Relaxed structures from a DFT study of one Ag atom on free-standing pristine monolayer h-BN, at 6% biaxial tension

They can include metastable forms and reference structures, such as a clean host or a free molecule. Learned potentials proposed many of the starting structures, and made any amorphous part.

A slab (AgB36N36, net moment 1 μB), relaxed in r2SCAN+rVV10:
73
Lattice="15.8962 0 0 -7.9481 13.7665 0 0 0 14" pbc="T T F"
N 1.331 0.769 5.709
N 3.98 0.769 5.71
N 6.629 0.769 5.71
N 9.278 0.769 5.71
N 11.927 0.769 5.71
N 14.577 0.775 5.704
B 0.009 1.538 5.708
B 2.657 1.534 5.71
B 5.305 1.534 5.71
B 7.953 1.534 5.71
B 10.601 1.534 5.711
B 13.249 1.538 5.708
N 0.007 3.064 5.708
N 2.656 3.063 5.71
N 5.305 3.063 5.71
N 7.954 3.063 5.71
N 10.602 3.063 5.709
N 13.251 3.064 5.708
B -1.319 3.829 5.709
B 1.332 3.829 5.71
B 3.98 3.828 5.71
B 6.629 3.828 5.71
B 9.278 3.828 5.71
B 11.926 3.829 5.709
N -1.319 5.357 5.709
N 1.331 5.357 5.709
N 3.98 5.357 5.71
N 6.629 5.357 5.71
N 9.278 5.357 5.709
N 11.927 5.357 5.709
B -2.644 6.122 5.709
B 0.006 6.122 5.71
B 2.655 6.122 5.71
B 5.305 6.121 5.71
B 7.954 6.121 5.71
B 10.603 6.122 5.709
N -2.644 7.652 5.709
N 0.006 7.652 5.709
N 2.655 7.651 5.71
N 5.304 7.651 5.71
N 7.954 7.651 5.709
N 10.603 7.651 5.709
B -3.968 8.416 5.709
B -1.319 8.416 5.71
B 1.33 8.416 5.71
B 3.979 8.415 5.71
B 6.629 8.414 5.71
B 9.279 8.415 5.709
N -3.968 9.946 5.709
N -1.319 9.946 5.709
N 1.33 9.946 5.709
N 3.979 9.944 5.708
N 6.629 9.945 5.709
N 9.279 9.944 5.708
B -5.292 10.71 5.709
B -2.643 10.711 5.709
B 0.005 10.711 5.71
B 2.654 10.71 5.709
B 5.302 10.706 5.708
B 7.956 10.705 5.708
N -5.291 12.241 5.708
N -2.643 12.241 5.709
N 0.005 12.241 5.709
N 2.653 12.241 5.708
N 5.298 12.237 5.704
N 7.96 12.237 5.704
B -6.612 13.006 5.707
B -3.966 13.006 5.709
B -1.319 13.006 5.71
B 1.329 13.006 5.71
B 3.974 13.006 5.708
B 6.629 13.005 5.734
Ag 6.649 13.014 8.296

A slab (AgB36N36, net moment 1 μB), relaxed in r2SCAN+rVV10:
73
Lattice="15.8962 0 0 -7.9481 13.7665 0 0 0 14" pbc="T T F"
N 1.323 0.765 5.69
N 3.975 0.766 5.695
N 6.623 0.765 5.697
N 9.272 0.765 5.697
N 11.92 0.765 5.697
N 14.568 0.766 5.695
B -0.012 1.536 5.697
B 2.659 1.536 5.697
B 5.301 1.531 5.697
B 7.948 1.53 5.697
B 10.595 1.53 5.697
B 13.242 1.531 5.698
N -0.003 3.061 5.693
N 2.65 3.061 5.694
N 5.299 3.06 5.696
N 7.947 3.059 5.696
N 10.596 3.059 5.695
N 13.244 3.06 5.696
B -1.329 3.826 5.696
B 1.323 3.826 5.696
B 3.976 3.826 5.697
B 6.624 3.825 5.696
B 9.272 3.824 5.695
B 11.919 3.825 5.696
N -1.327 5.354 5.696
N 1.323 5.353 5.696
N 3.974 5.354 5.696
N 6.623 5.354 5.696
N 9.271 5.354 5.695
N 11.92 5.354 5.695
B -2.652 6.119 5.696
B -0.002 6.119 5.697
B 2.649 6.119 5.697
B 5.298 6.119 5.697
B 7.947 6.118 5.696
B 10.596 6.118 5.695
N -2.651 7.648 5.696
N -0.001 7.648 5.697
N 2.648 7.648 5.697
N 5.298 7.648 5.697
N 7.947 7.647 5.696
N 10.596 7.647 5.696
B -3.976 8.412 5.697
B -1.326 8.413 5.697
B 1.323 8.413 5.698
B 3.973 8.413 5.698
B 6.622 8.412 5.698
B 9.271 8.411 5.697
N -3.976 9.941 5.698
N -1.326 9.942 5.697
N 1.323 9.942 5.698
N 3.973 9.942 5.699
N 6.622 9.941 5.699
N 9.271 9.941 5.698
B -5.3 10.703 5.698
B -2.651 10.707 5.698
B -0.001 10.707 5.698
B 2.648 10.707 5.699
B 5.298 10.707 5.7
B 7.946 10.703 5.699
N -5.3 12.235 5.695
N -2.651 12.237 5.698
N -0.002 12.237 5.698
N 2.648 12.237 5.698
N 5.298 12.237 5.699
N 7.947 12.235 5.696
B -6.625 12.989 5.698
B -3.974 13.001 5.698
B -1.326 13.002 5.698
B 1.323 13.002 5.698
B 3.972 13.002 5.699
B 6.621 13.001 5.699
Ag 1.323 0.781 8.31

A slab (AgB36N36, net moment 1 μB), relaxed in r2SCAN+rVV10:
73
Lattice="15.8962 0 0 -7.9481 13.7665 0 0 0 14" pbc="T T F"
N 1.339 0.756 5.704
N 3.984 0.76 5.708
N 6.632 0.76 5.71
N 9.28 0.76 5.71
N 11.928 0.76 5.708
N 14.574 0.756 5.703
B 0.008 1.524 5.734
B 2.663 1.525 5.708
B 5.309 1.525 5.71
B 7.956 1.525 5.71
B 10.604 1.525 5.71
B 13.249 1.525 5.707
N 0.008 3.061 5.703
N 2.659 3.055 5.709
N 5.308 3.054 5.71
N 7.956 3.054 5.71
N 10.605 3.054 5.71
N 13.254 3.055 5.709
B -1.32 3.824 5.707
B 1.337 3.824 5.708
B 3.984 3.82 5.711
B 6.632 3.819 5.711
B 9.28 3.819 5.711
B 11.928 3.82 5.711
N -1.318 5.35 5.708
N 3.983 5.349 5.71
N 6.632 5.349 5.71
N 9.281 5.348 5.71
N 11.93 5.349 5.71
N 1.334 5.35 5.708
B -2.643 6.114 5.71
B 0.008 6.114 5.709
B 2.659 6.115 5.71
B 5.308 6.113 5.711
B 7.956 6.113 5.711
B 10.605 6.113 5.711
N -2.642 7.643 5.71
N 0.008 7.643 5.71
N 2.658 7.643 5.71
N 5.307 7.643 5.71
N 7.956 7.643 5.71
N 10.605 7.643 5.71
B -3.966 8.407 5.71
B -1.317 8.408 5.71
B 1.333 8.408 5.71
B 3.982 8.407 5.71
B 6.632 8.407 5.711
B 9.281 8.407 5.711
N -3.966 9.937 5.71
N -1.317 9.937 5.71
N 1.333 9.937 5.71
N 3.982 9.937 5.71
N 6.632 9.936 5.71
N 9.281 9.936 5.71
B -5.29 10.7 5.71
B -2.641 10.702 5.71
B 0.008 10.702 5.71
B 2.657 10.702 5.71
B 5.306 10.7 5.71
B 7.956 10.7 5.711
N -5.29 12.23 5.708
N -2.641 12.232 5.71
N 0.008 12.232 5.71
N 2.657 12.232 5.71
N 5.306 12.23 5.708
N 7.956 12.23 5.709
B -6.613 12.991 5.708
B -3.965 12.996 5.709
B -1.316 12.997 5.71
B 1.332 12.997 5.71
B 3.981 12.996 5.709
B 6.629 12.991 5.708
Ag -0.014 1.534 8.297

A slab (AgB36N36, net moment 1 μB), relaxed in r2SCAN+rVV10:
73
Lattice="15.8962 0 0 -7.9481 13.7665 0 0 0 14" pbc="T T F"
Ag 6.622 13.01 5.703
N 1.338 0.775 8.29
N 3.987 0.775 8.29
N 6.636 0.775 8.29
N 9.284 0.775 8.29
N 11.933 0.775 8.291
N 14.584 0.781 8.296
B 0.016 1.544 8.292
B 2.663 1.54 8.289
B 5.311 1.54 8.289
B 7.96 1.54 8.29
B 10.608 1.54 8.289
B 13.255 1.544 8.292
N 0.013 3.071 8.292
N 2.662 3.069 8.29
N 5.311 3.069 8.29
N 7.96 3.069 8.29
N 10.609 3.069 8.29
N 13.258 3.071 8.292
B -1.312 3.835 8.29
B 1.338 3.835 8.29
B 3.987 3.834 8.289
B 6.636 3.834 8.289
B 9.284 3.834 8.29
B 11.933 3.835 8.29
N -1.312 5.364 8.29
N 1.337 5.364 8.29
N 3.986 5.363 8.29
N 6.636 5.363 8.29
N 9.285 5.363 8.29
N 11.934 5.364 8.29
B -2.638 6.128 8.29
B 0.012 6.128 8.29
B 2.662 6.128 8.29
B 5.311 6.127 8.29
B 7.96 6.127 8.29
B 10.609 6.128 8.29
N -2.637 7.658 8.29
N 0.012 7.658 8.29
N 2.662 7.657 8.29
N 5.311 7.657 8.29
N 7.96 7.657 8.29
N 10.61 7.657 8.29
B -3.962 8.422 8.29
B -1.313 8.423 8.29
B 1.337 8.422 8.29
B 3.986 8.421 8.29
B 6.636 8.42 8.289
B 9.285 8.421 8.29
N -3.962 9.952 8.29
N -1.313 9.952 8.29
N 1.337 9.952 8.29
N 3.985 9.95 8.292
N 6.636 9.951 8.291
N 9.286 9.951 8.292
B -5.285 10.716 8.291
B -2.637 10.717 8.29
B 0.012 10.717 8.29
B 2.66 10.716 8.291
B 5.309 10.711 8.292
B 7.963 10.712 8.292
N -5.285 12.247 8.292
N -2.637 12.247 8.29
N 0.012 12.247 8.29
N 2.66 12.247 8.292
N 5.305 12.243 8.297
N 7.966 12.243 8.296
B -6.605 13.012 8.292
B -3.96 13.012 8.29
B -1.313 13.012 8.29
B 1.335 13.012 8.29
B 3.98 13.012 8.292
B 6.636 13.011 8.266
